Relaxed crystal structures

MnPt2AsF3 (P4/nmm), relaxed in r2SCAN+rVV10:
{"group": "P4/nmm", "origin": 2, "cell": {"a": 3.912, "c": 16.128}, "sites": [["Mn", "2c", 0.25, 0.25, 0.0901], ["Pt", "4f", 0.75, 0.25, 0.4177], ["As", "2c", 0.25, 0.25, 0.6667], ["F", "2c", 0.25, 0.25, 0.7784], ["F", "4f", 0.75, 0.25, 0.0845]]}

MnPt2AsF3 (Imma), relaxed in r2SCAN+rVV10:
{"group": "Imma", "cell": {"a": 3.826, "b": 3.94, "c": 30.867}, "sites": [["Mn", "4e", 0, 0.25, 0.0428], ["Pt", "4e", 0, 0.25, 0.2169], ["Pt", "4e", 0, 0.25, 0.7145], ["As", "4e", 0, 0.25, 0.8344], ["F", "4e", 0, 0.25, 0.1016], ["F", "4e", 0, 0.25, 0.4587], ["F", "4e", 0, 0.25, 0.9764]]}

MnPt2AsF3 (Imma), relaxed in r2SCAN+rVV10:
{"group": "Imma", "cell": {"a": 3.84, "b": 3.909, "c": 28.528}, "sites": [["Mn", "4e", 0, 0.25, 0.0468], ["Pt", "4e", 0.5, 0.25, 0.2141], ["Pt", "4e", 0, 0.75, 0.2118], ["As", "4e", 0.5, 0.75, 0.1585], ["F", "4e", 0, 0.25, 0.1108], ["F", "4e", 0.5, 0.25, 0.0458], ["F", "4e", 0, 0.75, 0.0257]]}

MnPt2AsF3 (P-1), relaxed in r2SCAN+rVV10:
{"group": "P-1", "cell": {"a": 5.448, "b": 5.448, "c": 29.523, "alpha": 92.59, "beta": 87.3, "gamma": 90.65}, "sites": [["Mn", "2i", 0.1126, 0.136, 0.0472], ["Mn", "2i", 0.6136, 0.6369, 0.0472], ["Mn", "2i", 0.0826, 0.1723, 0.1773], ["Mn", "2i", 0.5825, 0.6722, 0.1773], ["F", "2i", 0.3635, 0.8851, 0.0459], ["F", "2i", 0.8631, 0.3868, 0.0458], ["F", "2i", 0.3684, 0.3828, 0.0305], ["F", "2i", 0.8666, 0.8817, 0.0292], ["F", "2i", 0.0868, 0.1436, 0.1144], ["F", "2i", 0.612, 0.6682, 0.1144], ["F", "2i", 0.3547, 0.9443, 0.177], ["F", "2i", 0.8105, 0.4, 0.1771], ["F", "2i", 0.3112, 0.4438, 0.1732], ["F", "2i", 0.8542, 0.9005, 0.1803], ["F", "2i", 0.0775, 0.1987, 0.2381], ["F", "2i", 0.5552, 0.6769, 0.238], ["As", "2i", 0.5559, 0.1979, 0.2828], ["As", "2i", 0.0555, 0.6982, 0.2828], ["Pt", "2i", 0.2921, 0.9611, 0.3365], ["Pt", "2i", 0.7921, 0.4611, 0.3365], ["Pt", "2i", 0.2924, 0.4608, 0.3352], ["Pt", "2i", 0.7924, 0.9608, 0.3353], ["Pt", "2i", 0.0243, 0.2281, 0.4068], ["Pt", "2i", 0.5243, 0.7281, 0.4068], ["Pt", "2i", 0.5237, 0.2287, 0.4093], ["Pt", "2i", 0.0237, 0.7287, 0.4093], ["As", "2i", 0.2607, 0.4911, 0.4606], ["As", "2i", 0.7607, 0.9911, 0.4606]]}

MnPt2AsF3 (Imma), relaxed in r2SCAN+rVV10:
{"group": "Imma", "cell": {"a": 3.871, "b": 3.828, "c": 150.115}, "sites": [["Mn", "4e", 0, 0.25, 0.0092], ["F", "4e", 0.5, 0.25, 0.009], ["F", "4e", 0, 0.75, 0.0056], ["F", "4e", 0, 0.25, 0.0222], ["Mn", "4e", 0, 0.25, 0.0349], ["F", "4e", 0.5, 0.25, 0.0348], ["F", "4e", 0, 0.75, 0.0348], ["F", "4e", 0, 0.25, 0.0474], ["Mn", "4e", 0, 0.25, 0.0602], ["F", "4e", 0.5, 0.25, 0.0601], ["F", "4e", 0, 0.75, 0.0601], ["F", "4e", 0, 0.25, 0.0728], ["Mn", "4e", 0, 0.25, 0.0856], ["F", "4e", 0.5, 0.25, 0.0857], ["F", "4e", 0, 0.75, 0.0857], ["F", "4e", 0, 0.25, 0.0986], ["Mn", "4e", 0, 0.25, 0.1109], ["F", "4e", 0.5, 0.25, 0.1109], ["F", "4e", 0, 0.75, 0.1109], ["F", "4e", 0, 0.25, 0.1229], ["As", "4e", 0.5, 0.75, 0.1316], ["Pt", "4e", 0.5, 0.25, 0.1421], ["Pt", "4e", 0, 0.75, 0.1419], ["Pt", "4e", 0, 0.25, 0.156], ["Pt", "4e", 0.5, 0.75, 0.1564], ["As", "4e", 0, 0.75, 0.1665], ["As", "4e", 0.5, 0.25, 0.1821], ["Pt", "4e", 0.5, 0.75, 0.1925], ["Pt", "4e", 0, 0.25, 0.1923], ["Pt", "4e", 0, 0.75, 0.2065], ["Pt", "4e", 0.5, 0.25, 0.2067], ["As", "4e", 0, 0.25, 0.2169], ["As", "4e", 0.5, 0.75, 0.2326], ["Pt", "4e", 0.5, 0.25, 0.243], ["Pt", "4e", 0, 0.75, 0.2428]]}

MnPt2AsF3 (P-1), relaxed in r2SCAN+rVV10:
{"group": "P-1", "cell": {"a": 3.845, "b": 3.933, "c": 74.465, "alpha": 89.51, "beta": 91.01, "gamma": 90.06}, "sites": [["Mn", "2i", 0.0061, 0.2488, 0.018], ["F", "2i", 0.5061, 0.2488, 0.0178], ["F", "2i", 0.0037, 0.7496, 0.0109], ["F", "2i", 0.0151, 0.244, 0.0441], ["Mn", "2i", 0.024, 0.2418, 0.0703], ["F", "2i", 0.5241, 0.2419, 0.0705], ["F", "2i", 0.0264, 0.7403, 0.0774], ["Mn", "2i", 0.0363, 0.7327, 0.1063], ["F", "2i", 0.5362, 0.7328, 0.1062], ["F", "2i", 0.0339, 0.2342, 0.0993], ["F", "2i", 0.0452, 0.7298, 0.1325], ["Mn", "2i", 0.0542, 0.7226, 0.1587], ["F", "2i", 0.5546, 0.7223, 0.1595], ["F", "2i", 0.0581, 0.2216, 0.1661], ["Mn", "2i", 0.0772, 0.2132, 0.1951], ["F", "2i", 0.5782, 0.1947, 0.2043], ["F", "2i", 0.066, 0.7144, 0.1884], ["F", "2i", 0.0758, 0.4166, 0.2258], ["As", "2i", 0.7563, 0.6714, 0.2361], ["F", "2i", 0.0674, 0.8187, 0.2514], ["F", "2i", 0.6249, 0.3466, 0.2503], ["As", "2i", 0.178, 0.2821, 0.2874], ["Pt", "2i", 0.6852, 0.2787, 0.3079], ["Pt", "2i", 0.1852, 0.7788, 0.3077], ["Pt", "2i", 0.1947, 0.2742, 0.3355], ["Pt", "2i", 0.6947, 0.7743, 0.3353], ["Pt", "2i", 0.7041, 0.2698, 0.3629], ["Pt", "2i", 0.2042, 0.7698, 0.3631], ["As", "2i", 0.2112, 0.2665, 0.3836], ["As", "2i", 0.7213, 0.7627, 0.4149], ["Pt", "2i", 0.2282, 0.7594, 0.4353], ["Pt", "2i", 0.7283, 0.2594, 0.4354], ["Pt", "2i", 0.738, 0.7549, 0.4638], ["Pt", "2i", 0.2379, 0.2549, 0.4638], ["As", "2i", 0.2449, 0.7516, 0.4842]]}

MnPt2AsF3 (P-1), relaxed in r2SCAN+rVV10:
{"group": "P-1", "cell": {"a": 5.431, "b": 5.431, "c": 15.501, "alpha": 83.37, "beta": 86.2, "gamma": 87.95}, "sites": [["Mn", "2i", 0.231, 0.2114, 0.1155], ["Mn", "2i", 0.2672, 0.2976, 0.87], ["Pt", "2i", 0.1121, 0.6017, 0.5723], ["Pt", "2i", 0.1128, 0.1033, 0.5671], ["Pt", "2i", 0.3866, 0.396, 0.4336], ["Pt", "2i", 0.3877, 0.8981, 0.428], ["As", "2i", 0.1563, 0.6796, 0.3292], ["As", "2i", 0.3447, 0.8203, 0.6708], ["F", "2i", 0.0087, 0.0405, 0.8694], ["F", "2i", 0.0155, 0.5625, 0.8438], ["F", "2i", 0.1963, 0.3089, 0.9877], ["F", "2i", 0.3345, 0.288, 0.7558], ["F", "2i", 0.4753, 0.4439, 0.1302], ["F", "2i", 0.4835, 0.9646, 0.1046]]}

MnPt2AsF3 (P-1), relaxed in r2SCAN+rVV10:
{"group": "P-1", "cell": {"a": 5.431, "b": 5.431, "c": 30.479, "alpha": 90.66, "beta": 85.4, "gamma": 91.98}, "sites": [["F", "2i", 0.3004, 0.3013, 1.0013], ["Mn", "2i", 0.2235, 0.2538, 0.0606], ["Mn", "2i", 0.7232, 0.7546, 0.0629], ["F", "2i", 0.4614, 0.4978, 0.0743], ["F", "2i", 0.9836, 1.0088, 0.0491], ["F", "2i", 0.486, -0.0083, 0.0625], ["F", "2i", 0.9611, 0.5179, 0.0625], ["F", "2i", 0.1433, 0.2031, 0.12], ["F", "2i", 0.7427, 0.8068, 0.1279], ["Mn", "2i", 0.1751, 0.2669, 0.1833], ["Mn", "2i", 0.6764, 0.7706, 0.1881], ["F", "2i", 0.4249, 0.5151, 0.178], ["F", "2i", 0.9273, 0.0273, 0.2015], ["F", "2i", 0.4174, 1.0319, 0.1899], ["F", "2i", 0.9359, 0.5117, 0.19], ["F", "2i", 0.6089, 0.7324, 0.2465], ["As", "2i", 0.0954, 0.7396, 0.2888], ["As", "2i", 0.595, 0.2399, 0.2888], ["Pt", "2i", 0.8222, -0.0082, 0.3392], ["Pt", "2i", 0.3211, -0.0076, 0.3409], ["Pt", "2i", 0.8218, 0.4916, 0.3409], ["Pt", "2i", 0.3222, 0.4919, 0.3393], ["Pt", "2i", 0.0407, 0.2453, 0.4093], ["Pt", "2i", 0.5397, 0.2454, 0.4116], ["Pt", "2i", 0.0396, 0.7455, 0.4116], ["Pt", "2i", 0.5409, 0.7453, 0.4089], ["As", "2i", 0.7668, -0.0025, 0.4614], ["As", "2i", 0.2678, 0.4982, 0.4614]]}

MnPt2AsF3 (Pc), relaxed in r2SCAN+rVV10:
{"group": "Pc", "cell": {"a": 20.974, "b": 5.432, "c": 5.463, "beta": 90.32}, "sites": [["Mn", "2a", 0, 0.2216, 0], ["Mn", "2a", 0.1114, 0.2512, 0.4295], ["Mn", "2a", 0.2173, 0.2595, 0.9715], ["Pt", "2a", 0.4161, 0.4999, 0.6791], ["Pt", "2a", 0.4175, 0.0001, 0.1794], ["Pt", "2a", 0.5147, 0.2522, 0.9311], ["Pt", "2a", 0.5172, 0.2493, 0.431], ["Pt", "2a", 0.615, 0, 0.1831], ["Pt", "2a", 0.6155, 0.4998, 0.6829], ["As", "2a", 0.3442, 0.2456, 0.9278], ["As", "2a", 0.689, 0.2487, 0.9351], ["As", "2a", 0.863, 0.2344, 0.351], ["F", "2a", 0.0189, 0.4249, 0.3356], ["F", "2a", 0.0678, 0.0437, 0.7186], ["F", "2a", 0.1233, 0.3847, 0.0557], ["F", "2a", 0.1882, 0.0709, 0.6548], ["F", "2a", 0.2255, 0.3994, 0.319], ["F", "2a", 0.7963, 0.4267, 0.3176], ["F", "2a", 0.818, 0.0013, 0.7091], ["F", "2a", 0.8956, 0.3519, 0.0655], ["F", "2a", 0.9492, 0.0275, 0.7394]]}

MnPt2AsF3 (P-1), relaxed in r2SCAN+rVV10:
{"group": "P-1", "cell": {"a": 3.815, "b": 3.924, "c": 43.241, "alpha": 90.73, "beta": 92.64, "gamma": 90.11}, "sites": [["Mn", "2i", 0.0758, 0.4495, 0.4072], ["Mn", "2i", 0.1788, 0.0647, 0.6539], ["Mn", "2i", 0.3883, 0.7577, 0.5301], ["Pt", "2i", 0.1724, 0.4789, 0.8518], ["Pt", "2i", 0.198, 0.9858, 0.9007], ["Pt", "2i", 0.2365, 0.9963, 0.9742], ["Pt", "2i", 0.2622, 0.5034, 0.0232], ["Pt", "2i", 0.3022, 0.5142, 0.0996], ["Pt", "2i", 0.3279, 0.0212, 0.1488], ["As", "2i", 0.1538, 0.9739, 0.816], ["As", "2i", 0.2175, 0.4911, 0.938], ["As", "2i", 0.4626, 0.4384, 0.274], ["F", "2i", 0.1006, 0.1761, 0.4517], ["F", "2i", 0.1108, 0.9477, 0.3909], ["F", "2i", 0.2124, 0.7978, 0.704], ["F", "2i", 0.2188, 0.5649, 0.638], ["F", "2i", 0.2254, 0.4377, 0.7514], ["F", "2i", 0.3308, 0.2559, 0.513], ["F", "2i", 0.3118, 0.8903, 0.33], ["F", "2i", 0.3293, 0.0893, 0.2518], ["F", "2i", 0.4151, 0.4852, 0.5749]]}
